Relaxed structures from a DFT study of Ni on W's site in W (Im-3m)

They can include metastable forms and reference structures, such as a clean host or a free molecule. Learned potentials proposed many of the starting structures, and made any amorphous part.

A periodic cell (NiW127), relaxed in PBEsol:
128
Lattice="0 12.6175 0 12.6175 0 0 0 0 -12.6175" pbc="T T T"
W 0 0 -12.573
W 3.149 0.001 -12.614
W 9.469 0 -12.614
W 0 3.149 -12.615
W 0.001 9.468 -12.614
W 1.577 1.578 -11.043
W 4.731 1.575 -11.041
W 7.887 1.575 -11.04
W 11.041 1.578 -11.043
W 1.576 4.73 -11.04
W 4.731 4.73 -11.041
W 7.888 4.731 -11.041
W 11.043 4.731 -11.04
W 1.575 7.887 -11.04
W 4.731 7.888 -11.041
W 7.888 7.888 -11.04
W 11.043 7.887 -11.041
W 1.578 11.04 -11.043
W 4.731 11.043 -11.04
W 7.888 11.042 -11.04
W 11.042 11.04 -11.042
Ni 0.001 0.006 -9.46
W 3.109 0 -9.465
W 6.309 0 -9.465
W 9.511 0 -9.465
W 0 3.109 -9.465
W 3.15 3.149 -9.465
W 9.468 3.149 -9.465
W 6.309 3.153 -9.465
W 0.001 6.309 -9.465
W 3.153 6.309 -9.465
W 6.309 6.309 -9.465
W 9.466 6.309 -9.465
W 0.001 9.509 -9.465
W 3.149 9.469 -9.465
W 6.309 9.465 -9.465
W 9.469 9.469 -9.465
W 1.579 1.579 -7.887
W 4.732 1.575 -7.89
W 7.888 1.576 -7.89
W 11.04 1.578 -7.887
W 1.575 4.731 -7.89
W 4.73 4.731 -7.889
W 7.887 4.731 -7.889
W 11.043 4.731 -7.89
W 1.576 7.887 -7.89
W 4.731 7.888 -7.889
W 7.888 7.888 -7.889
W 11.043 7.887 -7.89
W 1.578 11.04 -7.888
W 4.731 11.042 -7.89
W 7.887 11.042 -7.89
W 11.041 11.039 -7.888
W 0.001 0.001 -6.357
W 3.15 0 -6.316
W 6.309 0 -6.313
W 9.469 0 -6.317
W 0.001 3.149 -6.316
W 3.155 3.155 -6.31
W 6.309 3.155 -6.311
W 9.463 3.155 -6.31
W 0 6.309 -6.312
W 3.155 6.309 -6.311
W 6.309 6.309 -6.308
W 9.463 6.309 -6.311
W 0.001 9.468 -6.316
W 3.155 9.464 -6.311
W 6.31 9.463 -6.311
W 9.464 9.463 -6.311
W 1.576 1.575 -4.734
W 4.731 1.576 -4.735
W 7.888 1.576 -4.735
W 11.043 1.575 -4.735
W 1.577 4.73 -4.735
W 4.732 4.732 -4.733
W 7.887 4.732 -4.734
W 11.042 4.73 -4.735
W 1.576 7.888 -4.735
W 4.732 7.887 -4.734
W 7.886 7.887 -4.734
W 11.042 7.888 -4.735
W 1.576 11.042 -4.735
W 4.731 11.042 -4.735
W 7.889 11.042 -4.735
W 11.043 11.043 -4.735
W 0.001 0 -3.156
W 3.153 0 -3.157
W 6.31 0 -3.156
W 9.466 0 -3.156
W 0 3.153 -3.157
W 3.155 3.155 -3.156
W 6.309 3.158 -3.156
W 9.464 3.155 -3.156
W 0.001 6.309 -3.156
W 3.158 6.309 -3.156
W 6.309 6.309 -3.156
W 9.461 6.309 -3.156
W 0 9.465 -3.157
W 3.155 9.463 -3.156
W 6.309 9.461 -3.156
W 9.463 9.463 -3.156
W 1.576 1.576 -1.578
W 4.731 1.576 -1.578
W 7.888 1.576 -1.578
W 11.043 1.576 -1.579
W 1.576 4.731 -1.578
W 4.732 4.731 -1.579
W 7.886 4.732 -1.579
W 11.042 4.731 -1.577
W 1.577 7.888 -1.578
W 4.732 7.887 -1.579
W 7.887 7.887 -1.578
W 11.043 7.888 -1.577
W 1.576 11.043 -1.579
W 4.73 11.042 -1.577
W 7.888 11.042 -1.578
W 11.043 11.042 -1.578
W 6.309 0 0
W 3.155 3.155 -0.002
W 6.309 3.155 -0.002
W 9.464 3.155 -0.002
W 0 6.309 0
W 3.155 6.309 -0.002
W 6.309 6.309 -0.005
W 9.463 6.309 -0.002
W 3.155 9.463 -0.002
W 6.309 9.463 -0.002
W 9.464 9.464 -0.002
